Relaxed structures: F-43m NdPdBi(100) on Pm-3m BaSnO3(100)

4 cells of NdPdBi(100) on 5 of BaSnO3(100), with [01-1] along [012]; the film is strained by −4.1% and −4.1% in the plane and +4.0% along its normal. The learned potential PET-MAD placed the film on the substrate, for up to three pairs of terminations. DFT then relaxed up to 6 Å on each side of the interface, with the rest of the substrate held and the rest of the film rigid, and the same atoms of each slab alone.

The interface (25 Ba, 28 Bi, 28 Nd, 75 O, 28 Pd and 25 Sn atoms), relaxed in r2SCAN+rVV10:
209
Lattice="4.1233 8.2465 0 -8.2465 4.1233 0 0 0 60.48" pbc="T T F"
O -2.065 2.06 7.929
O -6.188 6.183 7.929
O -2.065 6.183 7.929
O 2.059 6.183 7.929
O -2.065 10.307 7.929
Ba -8.245 4.122 8.053
Ba -4.122 4.122 8.053
Ba 0.001 4.122 8.053
Ba -4.122 8.245 8.053
Ba 0.001 8.245 8.053
Sn -2.063 2.059 9.968
O 0 2.06 9.989
O -6.184 4.122 9.989
O -2.061 4.122 9.989
Sn -6.186 6.183 9.968
O -4.123 6.183 9.989
Sn -2.063 6.183 9.968
O 0 6.183 9.989
Sn 2.061 6.183 9.968
O -6.184 8.245 9.989
O -2.061 8.245 9.989
O 2.062 8.245 9.989
O -4.123 10.307 9.989
Sn -2.063 10.306 9.968
O 0 10.307 9.989
O -2.063 2.062 12.038
O -6.186 6.185 12.038
O -2.063 6.185 12.038
O 2.061 6.185 12.038
O -2.063 10.309 12.038
Ba -4.126 4.12 12.067
Ba -0.003 4.12 12.067
Ba -4.126 8.244 12.067
Ba -0.002 8.244 12.067
Ba 4.121 8.244 12.067
O -4.123 2.062 14.102
Sn -2.062 2.062 14.102
O 0 2.062 14.102
O -6.185 4.123 14.102
O -2.062 4.123 14.102
O 2.062 4.123 14.102
Sn -6.185 6.185 14.102
O -4.123 6.185 14.102
Sn -2.062 6.185 14.102
O 0 6.185 14.102
Sn 2.062 6.185 14.102
O -2.062 8.247 14.102
O 2.062 8.246 14.102
O -4.123 10.308 14.102
Sn -2.062 10.308 14.102
Ba 0 0 16.163
O -2.062 2.062 16.163
Ba -4.123 4.123 16.163
Ba 0 4.123 16.163
O -6.185 6.185 16.163
O -2.062 6.185 16.163
O 2.062 6.185 16.163
Ba -4.123 8.246 16.163
Ba 0 8.246 16.163
O -2.062 10.308 16.163
O -4.123 2.062 18.225
Sn -2.062 2.062 18.225
O 0 2.062 18.225
O -6.185 4.123 18.225
O -2.062 4.123 18.225
O 2.062 4.123 18.225
Sn -6.185 6.185 18.225
O -4.123 6.185 18.225
Sn -2.062 6.185 18.225
O 0 6.185 18.225
Sn 2.062 6.185 18.225
O -2.062 8.247 18.225
O 2.062 8.246 18.225
O -4.123 10.308 18.225
Sn -2.062 10.308 18.225
Ba 0 0 20.286
O -2.062 2.062 20.286
Ba -4.123 4.123 20.286
Ba 0 4.123 20.286
O -6.185 6.185 20.286
O -2.062 6.185 20.286
O 2.062 6.185 20.286
Ba -4.123 8.246 20.286
Ba 0 8.246 20.286
O -2.062 10.308 20.286
O -4.133 2.079 22.329
O -2.014 4.099 22.288
O 2.019 4.131 22.31
Sn -6.167 6.191 22.348
O -4.124 6.188 22.255
Sn -2.067 6.168 22.319
O -4.125 10.291 22.309
O 0.004 2.022 22.424
Sn -2.067 2.06 22.364
O -6.186 4.137 22.391
O -0.001 6.217 22.407
Sn 2.06 6.186 22.355
O -2.057 8.235 22.383
O 2.055 8.25 22.376
Sn -2.072 10.313 22.355
O -2.282 5.968 24.324
Ba -4.166 4.062 24.397
Ba 0.014 4.054 24.353
O 2.243 6.137 24.438
O -5.99 6.377 24.422
Ba -4.095 8.29 24.36
Ba 0.014 8.338 24.396
O -2.081 10.306 24.425
O -2.232 2.102 24.498
Ba 4.102 8.229 24.462
O 0.004 6.172 25.922
O -2.098 8.23 26.047
O -0.026 2.09 26.114
O -6.159 4.133 26.105
Sn -1.971 6.19 26.265
Sn -6.054 6.114 26.45
Sn 1.926 6.135 26.479
Sn -2.046 2.114 26.634
Sn -2.14 10.343 26.567
O -4.263 10.457 26.799
O 1.983 4.07 26.913
O -2.05 4.235 26.911
O -4.02 6.095 26.862
O 2.111 8.236 26.862
O -4.102 2.057 26.96
Pd 0.385 1.661 28.239
Pd -1.854 7.825 28.285
Nd 3.407 7.496 28.88
Nd -2.996 5.281 29.012
Nd 1.567 3.849 29.316
Nd -0.497 9.975 29.349
Bi 0.203 6.71 29.683
Bi -1.636 2.494 29.895
Bi -5.98 4.643 29.866
Bi -3.736 8.768 29.947
Pd -0.629 4.63 31.313
Pd 1.392 8.638 31.316
Pd -4.792 6.648 31.357
Pd -2.719 10.808 31.437
Bi 1.405 3.568 33.087
Bi -2.718 5.606 33.057
Nd 0.372 6.638 33.144
Bi 3.45 7.672 33.089
Bi -0.646 9.744 33.087
Nd -1.679 2.516 33.158
Nd -5.807 4.604 33.201
Nd -3.737 8.697 33.21
Pd 0.378 1.49 34.901
Pd -3.745 3.551 34.901
Pd 2.439 5.613 34.901
Pd -1.684 7.675 34.901
Bi -1.684 2.521 36.668
Nd 1.409 3.551 36.668
Bi -5.807 4.582 36.668
Nd -2.715 5.613 36.668
Bi 0.378 6.644 36.668
Nd 3.47 7.675 36.668
Bi -3.745 8.705 36.668
Nd -0.653 9.736 36.668
Pd -0.653 4.582 38.434
Pd -4.776 6.644 38.434
Pd 1.409 8.705 38.434
Pd -2.714 10.767 38.434
Nd -1.684 2.521 40.2
Bi 1.409 3.551 40.2
Nd -5.807 4.582 40.2
Bi -2.715 5.613 40.2
Nd 0.378 6.644 40.2
Bi 3.47 7.675 40.2
Nd -3.745 8.705 40.2
Bi -0.653 9.736 40.2
Pd 0.378 1.49 41.966
Pd -3.745 3.551 41.966
Pd 2.439 5.613 41.966
Pd -1.684 7.675 41.966
Bi -1.684 2.521 43.733
Nd 1.409 3.551 43.733
Bi -5.807 4.582 43.733
Nd -2.715 5.613 43.733
Bi 0.378 6.644 43.733
Nd 3.47 7.675 43.733
Bi -3.745 8.705 43.733
Nd -0.653 9.736 43.733
Pd -0.653 4.582 45.499
Pd -4.776 6.644 45.499
Pd 1.409 8.705 45.499
Pd -2.714 10.767 45.499
Nd -1.688 2.52 47.301
Bi 1.403 3.555 47.276
Nd -5.809 4.586 47.301
Bi -2.716 5.615 47.277
Nd 0.376 6.648 47.301
Bi 3.469 7.676 47.277
Nd -3.749 8.705 47.301
Bi -0.658 9.74 47.276
Pd 0.378 1.493 49.055
Pd -3.746 3.548 49.056
Pd 2.439 5.61 49.056
Pd -1.684 7.678 49.055
Bi -1.668 2.568 50.873
Nd 1.385 3.564 50.859
Bi -5.836 4.538 50.863
Nd -2.695 5.605 50.853
Bi 0.349 6.599 50.863
Nd 3.49 7.666 50.853
Bi -3.73 8.753 50.873
Nd -0.677 9.749 50.859
Pd -4.774 6.63 52.357
Pd 1.411 8.691 52.357

The strained slab of F-43m NdPdBi(100) alone (28 Bi, 28 Nd and 28 Pd atoms), relaxed in r2SCAN+rVV10:
84
Lattice="4.1233 8.2465 0 -8.2465 4.1233 0 0 0 38.4" pbc="T T F"
Pd 0.334 1.419 7.17
Pd -1.728 7.604 7.17
Bi -1.786 2.479 8.595
Bi -5.794 4.483 8.595
Bi 0.391 6.544 8.595
Bi -3.847 8.664 8.595
Nd 1.383 3.517 8.669
Nd -2.777 5.506 8.669
Nd 3.408 7.568 8.669
Nd -0.679 9.702 8.67
Pd -0.697 4.511 10.412
Pd -4.82 6.573 10.412
Pd 1.365 8.635 10.412
Pd -2.759 10.696 10.412
Nd -1.719 2.445 12.146
Nd -5.859 4.515 12.146
Nd 0.326 6.577 12.146
Nd -3.781 8.63 12.146
Bi 1.368 3.487 12.152
Bi -2.762 5.535 12.152
Bi 3.423 7.596 12.152
Bi -0.693 9.672 12.152
Pd 0.334 1.418 13.902
Pd -3.789 3.48 13.902
Pd 2.396 5.541 13.902
Pd -1.727 7.603 13.902
Bi -1.727 2.449 15.669
Nd 1.365 3.48 15.669
Bi -5.851 4.511 15.669
Nd -2.758 5.541 15.669
Bi 0.334 6.572 15.669
Nd 3.427 7.603 15.669
Bi -3.789 8.634 15.669
Nd -0.696 9.665 15.669
Pd -0.696 4.511 17.435
Pd -4.82 6.572 17.435
Pd 1.365 8.634 17.435
Pd -2.758 10.695 17.435
Nd -1.727 2.449 19.201
Bi 1.365 3.48 19.201
Nd -5.851 4.511 19.201
Bi -2.758 5.541 19.201
Nd 0.334 6.572 19.201
Bi 3.427 7.603 19.201
Nd -3.789 8.634 19.201
Bi -0.696 9.665 19.201
Pd 0.334 1.418 20.967
Pd -3.789 3.48 20.967
Pd 2.396 5.541 20.967
Pd -1.727 7.603 20.967
Bi -1.727 2.449 22.734
Nd 1.365 3.48 22.734
Bi -5.851 4.511 22.734
Nd -2.758 5.541 22.734
Bi 0.334 6.572 22.734
Nd 3.427 7.603 22.734
Bi -3.789 8.634 22.734
Nd -0.696 9.665 22.734
Pd -0.696 4.511 24.5
Pd -4.82 6.572 24.5
Pd 1.365 8.634 24.5
Pd -2.758 10.695 24.5
Nd -1.731 2.449 26.302
Bi 1.36 3.483 26.277
Nd -5.852 4.515 26.302
Bi -2.76 5.543 26.279
Nd 0.333 6.576 26.302
Bi 3.425 7.605 26.279
Nd -3.793 8.634 26.302
Bi -0.702 9.668 26.277
Pd 0.334 1.421 28.056
Pd -3.79 3.476 28.057
Pd 2.395 5.538 28.057
Pd -1.727 7.606 28.056
Bi -1.712 2.496 29.874
Nd 1.341 3.493 29.86
Bi -5.88 4.466 29.864
Nd -2.739 5.533 29.854
Bi 0.305 6.528 29.864
Nd 3.446 7.595 29.854
Bi -3.774 8.681 29.874
Nd -0.721 9.678 29.86
Pd -4.817 6.558 31.358
Pd 1.367 8.62 31.358

The interface (25 Ba, 28 Bi, 28 Nd, 75 O, 28 Pd and 25 Sn atoms), relaxed in r2SCAN+rVV10:
209
Lattice="4.1233 8.2465 0 -8.2465 4.1233 0 0 0 60.48" pbc="T T F"
O -0.001 2.059 7.649
O -6.182 4.122 7.649
O -2.059 4.122 7.649
O -4.124 6.182 7.649
O -0.001 6.182 7.649
O -6.182 8.245 7.649
O -2.059 8.245 7.649
O 2.064 8.245 7.649
O -4.124 10.306 7.649
O -0.001 10.306 7.649
Sn -2.063 2.06 7.668
Sn -6.187 6.184 7.668
Sn -2.063 6.184 7.668
Sn 2.06 6.184 7.668
Sn -2.063 10.307 7.668
Ba -4.125 4.12 9.64
Ba -0.002 4.12 9.64
Ba -4.125 8.243 9.64
Ba -0.002 8.243 9.64
Ba 4.122 8.243 9.64
O -2.062 2.061 9.694
O -6.185 6.184 9.694
O -2.062 6.184 9.694
O 2.062 6.184 9.694
O -2.062 10.307 9.694
O -4.123 2.061 11.75
O 0.001 2.061 11.75
O -4.123 6.184 11.75
O 0.001 6.184 11.75
O -4.122 10.308 11.75
Sn -2.061 2.06 11.756
O -6.183 4.122 11.751
O -2.059 4.122 11.751
Sn -6.184 6.183 11.756
Sn -2.061 6.183 11.756
Sn 2.062 6.183 11.756
O -6.183 8.245 11.751
O -2.059 8.245 11.751
O 2.064 8.245 11.751
Sn -2.061 10.306 11.756
Ba 0 0 13.81
O -2.062 2.062 13.81
Ba -4.123 4.123 13.81
Ba 0 4.123 13.81
O -6.185 6.185 13.81
O -2.062 6.185 13.81
O 2.062 6.185 13.81
Ba -4.123 8.246 13.81
Ba 0 8.246 13.81
O -2.062 10.308 13.81
O -4.123 2.062 15.872
Sn -2.062 2.062 15.872
O 0 2.062 15.872
O -6.185 4.123 15.872
O -2.062 4.123 15.872
O 2.062 4.123 15.872
Sn -6.185 6.185 15.872
O -4.123 6.185 15.872
Sn -2.062 6.185 15.872
O 0 6.185 15.872
Sn 2.062 6.185 15.872
O -2.062 8.247 15.872
O 2.062 8.246 15.872
O -4.123 10.308 15.872
Sn -2.062 10.308 15.872
Ba 0 0 17.934
O -2.062 2.062 17.934
Ba -4.123 4.123 17.934
Ba 0 4.123 17.934
O -6.185 6.185 17.934
O -2.062 6.185 17.934
O 2.062 6.185 17.934
Ba -4.123 8.246 17.934
Ba 0 8.246 17.934
O -2.062 10.308 17.934
O -4.123 2.062 19.995
Sn -2.062 2.062 19.995
O 0 2.062 19.995
O -6.185 4.123 19.995
O -2.062 4.123 19.995
O 2.062 4.123 19.995
Sn -6.185 6.185 19.995
O -4.123 6.185 19.995
Sn -2.062 6.185 19.995
O 0 6.185 19.995
Sn 2.062 6.185 19.995
O -2.062 8.247 19.995
O 2.062 8.246 19.995
O -4.123 10.308 19.995
Sn -2.062 10.308 19.995
Ba -4.111 4.107 22.04
Ba -0.013 4.136 22.023
Ba 4.121 8.242 22.034
Ba -4.096 8.259 22.032
Ba -0.001 8.256 22.044
O -2.013 2.095 22.055
O 2.07 6.106 22.052
O -6.198 6.223 22.065
O -2.092 6.171 22.058
O -2.054 10.356 22.069
O 2.075 8.28 23.97
O -4.128 2.072 24.106
Sn -2.054 2.06 24.123
O -2.049 4.107 24.077
Sn -6.167 6.201 24.095
Sn -2.046 6.166 24.114
O 0.035 6.153 24.069
Sn 2.083 6.208 24.1
O -2.048 8.232 24.056
O -4.13 10.298 24.054
Sn -2.078 10.313 24.143
O -6.19 4.179 24.22
O -4.153 6.184 24.188
O 0.063 2.096 24.277
O -6.164 8.223 24.372
Ba -0.067 4.174 26.149
O -1.998 6.159 26.116
O 2.059 6.551 26.077
Ba -0.074 8.258 26.08
O -2.113 10.254 26.149
Ba 0.004 0.015 26.21
O -2.042 2.086 26.161
Ba -4.121 4.052 26.152
Ba -3.977 8.164 26.167
O -5.939 6.06 26.934
Pd 2.167 5.927 28.005
Pd -2.457 1.888 28.324
Nd -5.764 6.021 29.161
Bi -4.73 2.889 29.785
Bi -2.605 7.005 29.776
Nd -3.679 10.049 29.913
Bi -0.447 0.754 29.962
Nd 0.544 7.956 30.017
Nd -1.605 3.919 30.062
Bi 1.517 4.841 30.248
Pd -3.724 4.954 31.591
Pd -1.569 9.048 31.674
Pd 0.457 2.768 31.759
Pd 2.589 7.009 31.817
Nd -4.659 2.889 33.396
Bi -5.69 5.95 33.438
Nd -2.626 6.978 33.394
Nd -0.532 0.804 33.506
Bi -1.586 3.907 33.451
Nd 1.526 4.903 33.525
Bi 0.475 8.027 33.477
Bi -3.604 10.073 33.471
Pd -2.599 1.836 35.213
Pd -6.722 3.897 35.213
Pd -0.537 5.959 35.213
Pd -4.66 8.021 35.213
Bi -0.537 0.805 36.98
Bi -4.66 2.867 36.98
Nd -1.568 3.897 36.98
Bi 1.525 4.928 36.98
Nd -5.691 5.959 36.98
Bi -2.599 6.99 36.98
Nd 0.494 8.021 36.98
Nd -3.629 10.082 36.98
Pd 0.494 2.867 38.746
Pd -3.629 4.928 38.746
Pd 2.555 6.99 38.746
Pd -1.568 9.052 38.746
Nd -0.537 0.805 40.512
Nd -4.66 2.867 40.512
Bi -1.568 3.897 40.512
Nd 1.525 4.928 40.512
Bi -5.691 5.959 40.512
Nd -2.599 6.99 40.512
Bi 0.494 8.021 40.512
Bi -3.629 10.082 40.512
Pd -2.599 1.836 42.279
Pd -6.722 3.897 42.279
Pd -0.537 5.959 42.279
Pd -4.66 8.021 42.279
Bi -0.537 0.805 44.045
Bi -4.66 2.867 44.045
Nd -1.568 3.897 44.045
Bi 1.525 4.928 44.045
Nd -5.691 5.959 44.045
Bi -2.599 6.99 44.045
Nd 0.494 8.021 44.045
Nd -3.629 10.082 44.045
Pd 0.494 2.867 45.811
Pd -3.629 4.928 45.811
Pd 2.555 6.99 45.811
Pd -1.568 9.052 45.811
Nd -0.539 0.809 47.613
Nd -4.664 2.866 47.614
Bi -1.573 3.901 47.588
Nd 1.521 4.928 47.614
Bi -5.692 5.961 47.59
Nd -2.6 6.994 47.613
Bi 0.492 8.022 47.59
Bi -3.635 10.086 47.588
Pd -2.599 1.839 49.367
Pd -6.723 3.894 49.368
Pd -0.538 5.956 49.368
Pd -4.66 8.024 49.367
Bi -0.566 0.76 51.175
Bi -4.645 2.914 51.185
Nd -1.592 3.91 51.171
Bi 1.54 4.976 51.185
Nd -5.672 5.951 51.165
Bi -2.628 6.945 51.175
Nd 0.513 8.012 51.165
Nd -3.654 10.095 51.171
Pd 0.496 2.852 52.669
Pd -1.566 9.037 52.669
